Relaxed structures from a DFT study of Sc in place of Al paired with a vacancy of N at the 180° domain wall on (10-10) in wurtzite AlN

They can include metastable forms and reference structures, such as a clean host or a free molecule. Learned potentials proposed many of the starting structures, and made any amorphous part.

The defect with the wall at one place (Al215N215Sc, charge +1), relaxed in r2SCAN+rVV10:
431
Lattice="14.9181 0 0 0 12.4148 0 -0.0006 1.5534 24.2525" pbc="T T T"
N 2.712 2.243 0.94
Al 4.632 2.243 0.943
N 7.683 2.243 0.938
Al 9.602 2.243 0.941
N 12.657 2.244 0.938
Al 14.577 2.244 0.941
N 2.712 5.346 0.94
Al 4.632 5.346 0.944
N 7.683 5.346 0.938
Al 9.602 5.346 0.941
N 12.657 5.346 0.937
Al 14.577 5.347 0.941
N 2.712 8.449 0.94
Al 4.632 8.45 0.943
N 7.683 8.45 0.938
Al 9.602 8.449 0.941
N 12.657 8.449 0.937
Al 14.577 8.449 0.94
N 2.712 11.554 0.939
Al 4.632 11.554 0.943
N 7.683 11.554 0.938
Al 9.602 11.554 0.941
N 12.657 11.554 0.938
Al 14.577 11.554 0.94
N 0.243 0.691 1.808
Al 2.13 0.691 1.797
N 5.213 0.691 1.813
Al 7.101 0.691 1.797
N 10.186 0.691 1.81
Al 12.073 0.692 1.793
N 0.243 3.796 1.811
Al 2.13 3.795 1.799
N 5.213 3.795 1.814
Al 7.101 3.795 1.798
N 10.186 3.795 1.811
Al 12.073 3.796 1.795
N 0.243 6.897 1.811
Al 2.13 6.898 1.799
N 5.213 6.898 1.814
Al 7.101 6.898 1.798
N 10.186 6.898 1.811
Al 12.073 6.897 1.795
N 0.243 10.001 1.808
Al 2.13 10.001 1.797
N 5.213 10.002 1.813
Al 7.101 10.002 1.797
N 10.186 10.002 1.81
Al 12.073 10.001 1.793
N 2.72 0.692 3.601
Al 4.617 0.692 3.605
N 7.69 0.692 3.6
Al 9.585 0.692 3.6
N 12.665 0.692 3.596
Al 14.562 0.693 3.595
N 2.72 3.795 3.603
Al 4.616 3.795 3.606
N 7.691 3.795 3.6
Al 9.586 3.796 3.602
N 12.666 3.797 3.597
Al 14.562 3.798 3.6
N 2.72 6.898 3.603
Al 4.616 6.898 3.606
N 7.691 6.898 3.6
Al 9.586 6.897 3.602
N 12.666 6.896 3.597
Al 14.562 6.895 3.6
N 2.72 10.001 3.601
Al 4.617 10.002 3.605
N 7.69 10.001 3.6
Al 9.585 10.001 3.6
N 12.665 10.001 3.596
Al 14.562 9.999 3.595
N 0.234 2.244 4.49
Al 2.131 2.244 4.485
N 5.204 2.243 4.499
Al 7.1 2.244 4.484
N 10.177 2.243 4.493
Al 12.071 2.246 4.475
N 0.233 5.347 4.499
Al 2.13 5.347 4.488
N 5.204 5.346 4.5
Al 7.1 5.347 4.487
N 10.178 5.346 4.496
Al 12.074 5.347 4.482
N 0.234 8.449 4.49
Al 2.131 8.45 4.485
Al 7.1 8.449 4.484
N 10.177 8.45 4.493
Al 12.071 8.447 4.475
N 5.204 8.45 4.499
N 0.234 11.554 4.484
Al 2.132 11.554 4.48
N 5.204 11.554 4.498
Al 7.1 11.554 4.482
N 10.176 11.554 4.491
Al 12.07 11.554 4.471
N 2.724 2.24 6.29
Al 4.616 2.243 6.295
N 7.697 2.245 6.283
Al 9.582 2.249 6.286
N 12.669 2.248 6.275
Al 14.553 2.255 6.274
N 2.723 5.347 6.29
Al 4.612 5.347 6.296
N 7.697 5.347 6.286
Al 9.584 5.347 6.291
N 12.672 5.347 6.282
Al 14.559 5.347 6.293
N 7.697 8.449 6.283
Al 9.582 8.444 6.286
N 12.669 8.446 6.275
Al 14.553 8.438 6.274
N 2.724 8.453 6.29
Al 4.616 8.45 6.295
N 2.728 11.554 6.285
Al 4.62 11.554 6.294
N 7.699 11.554 6.281
Al 9.583 11.554 6.283
N 12.666 11.554 6.274
Al 14.549 11.554 6.262
N 0.216 0.689 7.129
Al 2.145 0.687 7.142
Al 7.12 0.692 7.146
Al 12.079 0.697 7.12
Al 12.086 3.798 7.145
Al 12.086 6.896 7.145
N 0.216 10.004 7.129
Al 2.145 10.006 7.142
Al 7.12 10.002 7.146
Al 12.079 9.996 7.12
N 5.197 0.691 7.163
N 10.167 0.692 7.151
N 0.219 3.791 7.162
Al 2.143 3.794 7.154
N 5.192 3.794 7.162
Al 7.112 3.796 7.151
N 10.169 3.795 7.157
N 0.219 6.902 7.162
Al 2.143 6.899 7.154
N 5.192 6.899 7.162
Al 7.112 6.898 7.151
N 10.169 6.898 7.157
N 5.197 10.002 7.163
N 10.167 10.001 7.151
Al 0.285 0.714 8.974
N 2.196 0.676 9.043
Al 5.317 0.692 9.037
N 7.235 0.69 9.028
Al 10.253 0.702 9.021
N 12.2 0.704 9.006
Al 0.319 3.796 9.036
N 2.234 3.79 9.037
Al 5.292 3.794 9.037
N 7.213 3.794 9.032
Al 10.267 3.8 9.032
N 12.191 3.796 9.027
Al 0.319 6.898 9.036
N 2.234 6.904 9.037
Al 5.292 6.9 9.037
N 7.213 6.9 9.032
Al 10.267 6.894 9.032
N 12.191 6.897 9.027
Al 0.286 9.98 8.974
N 2.196 10.018 9.043
Al 5.317 10.002 9.037
N 7.235 10.004 9.028
Al 10.253 9.992 9.021
N 12.2 9.99 9.006
Al 12.692 11.554 9.83
Al 2.818 2.24 9.903
N 4.707 2.234 9.904
Al 7.801 2.247 9.894
N 9.692 2.245 9.902
N 14.648 2.222 9.919
Al 12.756 2.255 9.902
Al 2.823 5.347 9.899
N 4.709 5.347 9.906
Al 7.794 5.347 9.895
N 9.684 5.347 9.905
Al 12.765 5.347 9.897
N 14.656 5.347 9.91
Al 7.802 8.447 9.894
N 9.692 8.449 9.902
Al 12.756 8.439 9.902
Al 2.818 8.453 9.903
N 4.707 8.46 9.904
N 14.648 8.472 9.919
Al 2.849 11.554 9.89
N 4.725 11.554 9.896
Al 7.812 11.554 9.898
N 9.72 11.554 9.904
Sc 0.24 11.555 11.634
N 2.235 2.245 11.7
Al 5.319 2.244 11.702
N 7.217 2.241 11.692
Al 0.346 2.28 11.722
Al 10.277 2.251 11.701
N 12.17 2.253 11.692
Al 0.344 5.347 11.706
N 2.237 5.347 11.697
Al 5.313 5.347 11.701
N 7.207 5.347 11.693
Al 10.279 5.347 11.702
N 12.174 5.347 11.693
Al 0.346 8.414 11.722
N 2.235 8.449 11.7
Al 10.277 8.443 11.701
N 12.17 8.441 11.692
Al 5.319 8.45 11.702
N 7.217 8.453 11.692
N 2.294 11.555 11.693
Al 5.313 11.555 11.704
N 7.216 11.555 11.69
Al 10.312 11.554 11.699
N 12.284 11.555 11.671
Al 2.828 3.799 12.597
N 4.725 3.794 12.59
Al 7.792 3.797 12.593
N 9.691 3.796 12.593
Al 12.763 3.805 12.597
N 14.662 3.814 12.598
Al 2.828 6.895 12.597
N 4.725 6.9 12.59
Al 7.792 6.897 12.593
N 9.691 6.898 12.593
Al 12.763 6.89 12.597
N 14.662 6.88 12.598
Al 2.839 9.994 12.604
N 4.734 9.999 12.595
Al 7.804 10.006 12.59
N 9.717 10.011 12.586
Al 12.752 9.96 12.621
Al 2.839 13.115 12.604
N 4.734 13.11 12.595
Al 7.804 13.103 12.59
N 9.717 13.098 12.586
Al 12.752 13.149 12.621
N 14.635 9.902 12.659
N 14.635 13.207 12.659
Al 0.336 3.8 14.398
N 2.235 3.795 14.385
Al 5.312 3.796 14.389
N 7.208 3.796 14.383
Al 10.28 3.796 14.39
N 12.179 3.795 14.385
Al 0.336 6.895 14.398
N 2.235 6.899 14.385
Al 5.312 6.898 14.389
N 7.208 6.899 14.383
Al 10.28 6.898 14.39
N 12.179 6.899 14.385
Al 0.343 9.984 14.427
N 2.238 10.002 14.389
Al 5.319 10.001 14.39
N 7.218 10.003 14.38
Al 10.276 10.002 14.398
N 12.171 10.003 14.396
Al 0.343 13.125 14.427
N 2.238 13.108 14.389
Al 5.319 13.108 14.39
N 7.218 13.106 14.38
Al 10.276 13.107 14.398
N 12.171 13.106 14.396
Al 2.828 2.247 15.289
N 4.725 2.244 15.281
Al 7.796 2.246 15.284
N 9.692 2.245 15.281
Al 12.767 2.248 15.294
N 14.665 2.257 15.305
Al 2.823 5.347 15.286
N 4.72 5.347 15.28
Al 7.795 5.347 15.283
N 9.694 5.347 15.281
Al 12.767 5.347 15.288
N 14.665 5.347 15.289
Al 2.828 8.448 15.289
Al 7.796 8.449 15.284
N 9.693 8.449 15.281
Al 12.767 8.446 15.294
N 14.665 8.438 15.305
N 4.725 8.451 15.281
Al 2.829 11.555 15.287
N 4.727 11.555 15.279
Al 7.797 11.555 15.285
N 9.693 11.555 15.284
Al 12.767 11.555 15.291
N 14.667 11.555 15.286
Al 0.338 2.25 17.092
N 2.236 2.245 17.077
Al 5.31 2.244 17.078
N 7.207 2.244 17.072
Al 10.28 2.245 17.079
N 12.177 2.245 17.078
Al 0.336 5.347 17.083
N 2.234 5.347 17.075
Al 5.309 5.347 17.076
N 7.206 5.347 17.072
Al 10.28 5.347 17.078
N 12.178 5.347 17.075
Al 0.338 8.445 17.092
N 2.236 8.45 17.077
Al 5.31 8.451 17.078
N 7.207 8.451 17.072
Al 10.28 8.45 17.079
N 12.177 8.45 17.078
Al 0.337 11.555 17.085
N 2.235 11.555 17.074
Al 5.31 11.555 17.077
N 7.207 11.555 17.072
Al 10.281 11.555 17.08
N 12.179 11.555 17.077
Al 2.824 3.797 17.974
N 4.721 3.796 17.969
Al 7.794 3.796 17.97
N 9.692 3.796 17.97
Al 12.767 3.797 17.975
N 14.665 3.799 17.979
Al 2.824 6.898 17.974
N 4.721 6.899 17.969
Al 7.794 6.899 17.97
N 9.692 6.899 17.969
Al 12.767 6.898 17.975
N 14.664 6.896 17.979
Al 2.824 10.003 17.973
N 4.721 10.003 17.969
Al 7.795 10.003 17.97
N 9.692 10.003 17.969
Al 12.768 10.002 17.974
N 14.666 10.002 17.973
Al 2.824 13.107 17.973
N 4.721 13.107 17.969
Al 7.795 13.107 17.971
N 9.692 13.107 17.97
Al 12.768 13.108 17.974
N 14.666 13.107 17.974
Al 0.335 3.797 19.771
N 2.234 3.796 19.763
Al 5.307 3.796 19.765
N 7.206 3.796 19.76
Al 10.278 3.796 19.765
N 12.177 3.796 19.764
Al 0.335 6.898 19.77
N 2.234 6.899 19.763
Al 5.307 6.899 19.765
N 7.206 6.899 19.76
Al 10.278 6.899 19.765
N 12.177 6.899 19.764
Al 0.335 10.003 19.768
N 2.234 10.003 19.762
Al 5.307 10.003 19.764
N 7.206 10.003 19.76
Al 10.279 10.003 19.765
N 12.178 10.003 19.763
Al 0.335 13.107 19.768
N 2.233 13.107 19.762
Al 5.307 13.107 19.765
N 7.206 13.107 19.76
Al 10.279 13.107 19.765
N 12.178 13.107 19.763
Al 2.825 2.244 20.653
N 4.72 2.244 20.657
Al 7.797 2.244 20.651
N 9.692 2.244 20.657
Al 12.77 2.244 20.653
N 14.665 2.244 20.659
Al 2.826 5.348 20.654
N 4.72 5.348 20.657
Al 7.797 5.348 20.651
N 9.691 5.348 20.657
Al 12.769 5.348 20.654
N 14.665 5.348 20.662
Al 2.825 8.451 20.653
N 4.72 8.451 20.657
Al 7.797 8.451 20.651
N 9.692 8.451 20.657
Al 12.77 8.451 20.653
N 14.665 8.451 20.659
Al 2.825 11.555 20.653
N 4.72 11.555 20.657
Al 7.797 11.555 20.651
N 9.692 11.555 20.656
Al 12.77 11.555 20.653
N 14.665 11.555 20.659
N 2.226 2.244 22.446
N 7.198 2.244 22.445
N 12.171 2.244 22.446
N 2.227 5.348 22.447
N 7.198 5.348 22.445
N 12.17 5.348 22.446
N 2.227 8.451 22.446
N 7.198 8.451 22.444
N 12.171 8.451 22.445
N 2.226 11.555 22.446
N 7.198 11.555 22.445
N 12.171 11.555 22.446
Al 0.339 2.244 22.456
Al 5.311 2.244 22.455
Al 10.283 2.244 22.455
Al 0.339 5.348 22.458
Al 5.311 5.348 22.456
Al 10.282 5.348 22.455
Al 0.339 8.451 22.456
Al 5.311 8.451 22.455
Al 10.283 8.451 22.455
Al 0.339 11.555 22.456
Al 5.311 11.555 22.455
Al 10.283 11.555 22.455
Al 2.81 3.796 23.313
N 4.73 3.796 23.319
Al 7.781 3.796 23.311
N 9.701 3.796 23.318
Al 12.755 3.796 23.311
N 14.675 3.796 23.319
Al 2.81 6.9 23.313
N 4.73 6.9 23.32
Al 7.781 6.9 23.311
N 9.701 6.9 23.318
Al 12.755 6.9 23.311
N 14.675 6.9 23.319
Al 2.81 10.003 23.312
N 4.73 10.003 23.319
Al 7.781 10.003 23.311
N 9.701 10.003 23.318
Al 12.755 10.003 23.311
N 14.675 10.003 23.318
Al 2.81 13.107 23.312
N 4.73 13.107 23.319
Al 7.781 13.107 23.311
N 9.701 13.107 23.318
Al 12.755 13.107 23.311
N 14.675 13.107 23.318

The defect with the wall at one place (Al215N215Sc, charge +1), relaxed in r2SCAN+rVV10:
431
Lattice="14.9181 0 0 0 12.4148 0 -0.0006 1.5534 24.2525" pbc="T T T"
N 2.715 2.244 0.938
Al 4.635 2.243 0.94
N 7.687 2.243 0.939
Al 9.606 2.243 0.943
N 12.66 2.243 0.941
Al 14.579 2.244 0.942
N 2.715 5.346 0.937
Al 4.635 5.346 0.94
N 7.687 5.346 0.939
Al 9.606 5.346 0.943
N 12.66 5.346 0.941
Al 14.579 5.346 0.942
N 2.715 8.449 0.937
Al 4.635 8.449 0.94
N 7.687 8.45 0.939
Al 9.606 8.449 0.943
N 12.66 8.449 0.941
Al 14.579 8.448 0.941
N 2.715 11.554 0.937
Al 4.635 11.554 0.94
N 7.687 11.554 0.939
Al 9.606 11.554 0.942
N 12.66 11.554 0.94
Al 14.58 11.554 0.941
N 0.246 0.692 1.809
Al 2.134 0.692 1.795
N 5.218 0.691 1.809
Al 7.106 0.691 1.798
N 10.19 0.691 1.813
Al 12.077 0.691 1.798
N 0.246 3.795 1.812
Al 2.134 3.796 1.797
N 5.218 3.795 1.81
Al 7.106 3.795 1.799
N 10.19 3.794 1.814
Al 12.077 3.795 1.8
N 0.246 6.897 1.812
Al 2.134 6.897 1.797
N 5.218 6.898 1.81
Al 7.106 6.898 1.799
N 10.19 6.898 1.814
Al 12.077 6.898 1.8
N 0.246 10.001 1.808
Al 2.134 10.001 1.795
N 5.218 10.001 1.809
Al 7.106 10.001 1.798
N 10.19 10.002 1.813
Al 12.078 10.001 1.798
N 2.727 0.693 3.597
Al 4.622 0.692 3.598
N 7.698 0.692 3.6
Al 9.592 0.692 3.603
N 12.671 0.692 3.601
Al 14.566 0.693 3.595
N 2.726 3.797 3.598
Al 4.621 3.796 3.6
N 7.698 3.795 3.601
Al 9.593 3.795 3.604
N 12.671 3.795 3.603
Al 14.565 3.797 3.601
N 2.726 6.896 3.598
Al 4.621 6.896 3.6
N 7.698 6.897 3.601
Al 9.593 6.898 3.604
N 12.671 6.898 3.603
Al 14.565 6.896 3.601
N 2.727 10 3.597
Al 4.622 10.001 3.598
N 7.698 10.001 3.6
Al 9.592 10.001 3.603
N 12.671 10.001 3.6
Al 14.566 10 3.595
N 0.24 2.244 4.492
Al 2.14 2.245 4.483
N 5.213 2.244 4.492
Al 7.112 2.244 4.489
N 10.184 2.242 4.499
Al 12.082 2.244 4.488
N 0.239 5.346 4.5
Al 2.138 5.346 4.489
N 5.211 5.346 4.497
Al 7.111 5.346 4.491
N 10.185 5.346 4.499
Al 12.083 5.346 4.493
N 0.24 8.449 4.492
Al 2.14 8.447 4.483
N 5.213 8.449 4.492
Al 7.112 8.449 4.489
Al 12.082 8.449 4.488
N 10.184 8.451 4.499
N 0.243 11.554 4.484
Al 2.142 11.554 4.478
N 5.214 11.554 4.49
Al 7.112 11.554 4.486
N 10.184 11.554 4.497
Al 12.081 11.554 4.484
N 2.728 2.246 6.281
Al 4.628 2.249 6.279
N 7.699 2.244 6.288
Al 9.596 2.245 6.288
N 12.672 2.242 6.289
Al 14.568 2.251 6.275
N 2.724 5.347 6.289
Al 4.624 5.347 6.286
N 7.697 5.347 6.29
Al 9.596 5.347 6.289
N 12.673 5.347 6.293
Al 14.57 5.347 6.291
N 2.728 8.447 6.281
Al 4.628 8.444 6.279
N 7.699 8.449 6.288
Al 9.596 8.448 6.288
Al 14.568 8.442 6.275
N 12.672 8.451 6.289
N 2.734 11.554 6.279
Al 4.633 11.554 6.277
N 7.698 11.554 6.285
Al 9.595 11.554 6.285
N 12.672 11.554 6.285
Al 14.568 11.554 6.26
N 0.251 0.686 7.158
Al 2.146 0.693 7.151
N 5.217 0.693 7.173
Al 7.113 0.692 7.169
N 10.181 0.689 7.19
Al 12.073 0.691 7.164
N 0.239 3.79 7.189
Al 2.136 3.795 7.174
N 5.209 3.795 7.185
Al 7.106 3.796 7.177
N 10.185 3.794 7.186
Al 12.078 3.796 7.178
N 0.239 6.903 7.189
Al 2.136 6.898 7.174
N 5.209 6.898 7.185
Al 7.106 6.897 7.177
N 10.185 6.899 7.186
Al 12.078 6.898 7.178
N 0.251 10.007 7.158
Al 2.146 10 7.151
N 5.217 10 7.173
Al 7.113 10.001 7.169
N 10.181 10.005 7.19
Al 12.073 10.002 7.164
Al 14.573 0.687 8.922
Al 14.573 10.007 8.922
N 2.742 0.709 8.951
Al 4.647 0.716 8.961
N 7.694 0.685 8.976
Al 9.585 0.689 8.985
N 12.69 0.689 8.966
N 2.727 3.792 8.973
Al 4.619 3.799 8.981
N 7.703 3.795 8.974
Al 9.59 3.796 8.98
N 12.679 3.792 8.977
Al 14.563 3.79 8.983
N 2.727 6.901 8.973
Al 4.619 6.895 8.981
N 7.703 6.899 8.974
Al 9.59 6.897 8.98
N 12.679 6.902 8.977
Al 14.563 6.903 8.983
N 2.742 9.985 8.951
Al 4.647 9.978 8.961
N 7.694 10.008 8.976
Al 9.585 10.004 8.985
N 12.69 10.005 8.966
Al 2.152 2.246 9.845
N 5.202 2.248 9.849
Al 7.123 2.247 9.845
N 10.17 2.239 9.844
Al 12.088 2.246 9.844
N 0.229 5.347 9.848
Al 2.151 5.347 9.843
N 5.196 5.347 9.848
Al 7.119 5.347 9.842
N 10.171 5.347 9.846
Al 12.09 5.347 9.845
Al 2.152 8.447 9.845
N 5.202 8.445 9.849
Al 7.123 8.447 9.845
Al 12.088 8.448 9.844
N 10.17 8.455 9.844
Al 2.394 11.554 9.831
N 5.149 11.554 9.849
Al 7.101 11.554 9.842
Al 12.094 11.554 9.819
N 0.228 2.205 9.852
N 0.228 8.488 9.852
N 10.193 11.554 9.857
Sc 0.086 11.555 11.61
Al 5.296 2.241 11.73
N 7.219 2.238 11.722
Al 0.325 2.28 11.744
N 2.239 2.251 11.719
Al 10.258 2.251 11.724
N 12.173 2.257 11.719
Al 0.329 5.347 11.73
N 2.248 5.347 11.719
Al 5.296 5.347 11.727
N 7.214 5.347 11.719
Al 10.261 5.347 11.727
N 12.18 5.347 11.721
Al 0.325 8.414 11.744
N 2.239 8.443 11.719
Al 10.258 8.443 11.724
N 12.173 8.437 11.719
Al 5.296 8.453 11.73
N 7.219 8.456 11.722
N 2.204 11.554 11.657
Al 5.29 11.554 11.737
N 7.204 11.554 11.714
Al 10.302 11.554 11.73
N 12.304 11.554 11.706
Al 2.829 3.8 12.592
N 4.714 3.793 12.594
Al 7.791 3.796 12.59
N 9.678 3.796 12.596
Al 12.764 3.805 12.592
N 14.652 3.816 12.6
Al 2.829 6.894 12.592
N 4.714 6.9 12.594
Al 7.791 6.898 12.59
N 9.678 6.898 12.596
Al 12.764 6.889 12.592
N 14.652 6.878 12.6
Al 2.799 9.998 12.583
N 4.691 10.006 12.59
Al 7.803 10.007 12.584
N 9.703 10.011 12.592
Al 12.738 9.951 12.63
Al 2.799 13.111 12.583
N 4.691 13.103 12.59
Al 7.803 13.101 12.584
N 9.703 13.097 12.592
Al 12.738 13.158 12.63
N 14.616 9.892 12.668
N 14.616 13.217 12.668
Al 0.331 3.799 14.402
N 2.228 3.794 14.383
Al 5.307 3.796 14.394
N 7.201 3.796 14.384
Al 10.277 3.796 14.394
N 12.174 3.795 14.387
Al 0.331 6.895 14.402
N 2.228 6.9 14.383
Al 5.307 6.898 14.394
N 7.201 6.898 14.384
Al 10.277 6.898 14.394
N 12.174 6.9 14.387
Al 0.331 9.986 14.429
N 2.224 10.006 14.379
Al 5.304 10.003 14.389
N 7.202 10.003 14.376
Al 10.267 10.002 14.407
N 12.158 10.001 14.407
Al 0.331 13.123 14.429
N 2.224 13.103 14.379
Al 5.304 13.106 14.389
N 7.202 13.106 14.376
Al 10.267 13.107 14.407
N 12.158 13.108 14.408
Al 2.816 2.244 15.282
N 4.714 2.242 15.278
Al 7.784 2.245 15.281
N 9.682 2.246 15.283
Al 12.76 2.25 15.298
N 14.658 2.257 15.307
Al 2.815 5.347 15.284
N 4.713 5.347 15.28
Al 7.789 5.347 15.283
N 9.688 5.347 15.281
Al 12.76 5.347 15.288
N 14.659 5.347 15.289
Al 7.784 8.45 15.281
N 9.682 8.448 15.283
Al 12.76 8.444 15.298
N 14.658 8.438 15.307
Al 2.817 8.45 15.282
N 4.714 8.452 15.278
Al 2.816 11.555 15.283
N 4.714 11.555 15.277
Al 7.782 11.555 15.283
N 9.679 11.555 15.286
Al 12.755 11.555 15.296
N 14.655 11.555 15.288
Al 0.332 2.249 17.093
N 2.23 2.243 17.073
Al 5.302 2.243 17.076
N 7.199 2.243 17.071
Al 10.273 2.245 17.081
N 12.17 2.246 17.082
Al 0.33 5.347 17.084
N 2.228 5.347 17.073
Al 5.303 5.347 17.076
N 7.2 5.347 17.072
Al 10.275 5.347 17.079
N 12.173 5.347 17.077
Al 0.332 8.445 17.093
Al 10.273 8.45 17.081
N 12.17 8.449 17.082
N 2.23 8.452 17.073
Al 5.302 8.451 17.076
N 7.199 8.452 17.071
Al 0.329 11.555 17.086
N 2.227 11.555 17.071
Al 5.302 11.555 17.076
N 7.199 11.555 17.072
Al 10.273 11.555 17.083
N 12.171 11.555 17.082
Al 2.819 3.796 17.971
N 4.715 3.795 17.967
Al 7.789 3.796 17.97
N 9.686 3.796 17.971
Al 12.762 3.797 17.977
N 14.66 3.799 17.979
Al 2.819 6.899 17.971
N 4.715 6.899 17.967
Al 7.789 6.899 17.969
N 9.686 6.898 17.971
Al 12.762 6.897 17.977
N 14.66 6.896 17.979
Al 2.818 10.003 17.971
N 4.714 10.003 17.967
Al 7.788 10.003 17.97
N 9.685 10.002 17.971
Al 12.761 10.002 17.977
N 14.66 10.002 17.975
Al 2.818 13.106 17.971
N 4.715 13.106 17.967
Al 7.788 13.107 17.97
N 9.685 13.107 17.971
Al 12.761 13.108 17.977
N 14.66 13.107 17.975
Al 0.331 3.797 19.771
N 2.23 3.796 19.762
Al 5.304 3.795 19.763
N 7.202 3.796 19.76
Al 10.275 3.796 19.766
N 12.174 3.796 19.766
Al 0.331 6.898 19.771
N 2.23 6.899 19.761
Al 5.304 6.899 19.763
N 7.202 6.899 19.76
Al 10.275 6.899 19.766
N 12.174 6.899 19.766
Al 0.331 10.003 19.769
N 2.23 10.003 19.761
Al 5.303 10.003 19.763
N 7.202 10.003 19.76
Al 10.275 10.003 19.766
N 12.174 10.003 19.766
Al 0.331 13.107 19.769
N 2.23 13.107 19.761
Al 5.303 13.107 19.763
N 7.202 13.107 19.76
Al 10.275 13.107 19.766
N 12.174 13.107 19.766
Al 2.823 2.244 20.652
N 4.717 2.244 20.655
Al 7.794 2.244 20.651
N 9.689 2.244 20.658
Al 12.767 2.244 20.655
N 14.662 2.244 20.66
Al 2.823 5.348 20.652
N 4.718 5.347 20.655
Al 7.794 5.348 20.651
N 9.689 5.348 20.658
Al 12.767 5.348 20.656
N 14.662 5.348 20.663
Al 2.823 8.451 20.651
N 4.717 8.451 20.655
Al 7.794 8.451 20.651
N 9.689 8.451 20.658
Al 12.767 8.451 20.655
N 14.662 8.451 20.66
Al 2.822 11.555 20.652
N 4.717 11.555 20.655
Al 7.794 11.555 20.651
N 9.689 11.555 20.657
Al 12.767 11.555 20.655
N 14.662 11.555 20.659
N 2.226 2.244 22.445
N 7.198 2.244 22.445
N 12.17 2.244 22.448
N 2.226 5.348 22.445
N 7.198 5.348 22.445
N 12.17 5.348 22.449
N 2.225 8.451 22.445
N 7.198 8.451 22.445
N 12.17 8.451 22.448
N 2.225 11.555 22.445
N 7.198 11.555 22.445
N 12.17 11.555 22.448
Al 0.338 2.244 22.457
Al 5.311 2.244 22.453
Al 10.282 2.244 22.456
Al 0.338 5.348 22.458
Al 5.311 5.348 22.453
Al 10.282 5.348 22.456
Al 0.338 8.451 22.456
Al 5.311 8.451 22.453
Al 10.282 8.451 22.456
Al 0.338 11.555 22.456
Al 5.311 11.555 22.453
Al 10.282 11.555 22.456
Al 2.811 3.796 23.311
N 4.73 3.796 23.316
Al 7.782 3.796 23.312
N 9.702 3.796 23.319
Al 12.755 3.796 23.314
N 14.675 3.796 23.32
Al 2.811 6.9 23.311
N 4.73 6.9 23.316
Al 7.782 6.899 23.312
N 9.702 6.9 23.32
Al 12.754 6.9 23.314
N 14.675 6.9 23.32
Al 2.811 10.003 23.311
N 4.73 10.003 23.316
Al 7.782 10.003 23.312
N 9.702 10.003 23.319
Al 12.754 10.003 23.313
N 14.675 10.003 23.319
Al 2.811 13.107 23.311
N 4.73 13.107 23.316
Al 7.782 13.107 23.312
N 9.702 13.107 23.319
Al 12.755 13.107 23.313
N 14.675 13.107 23.318
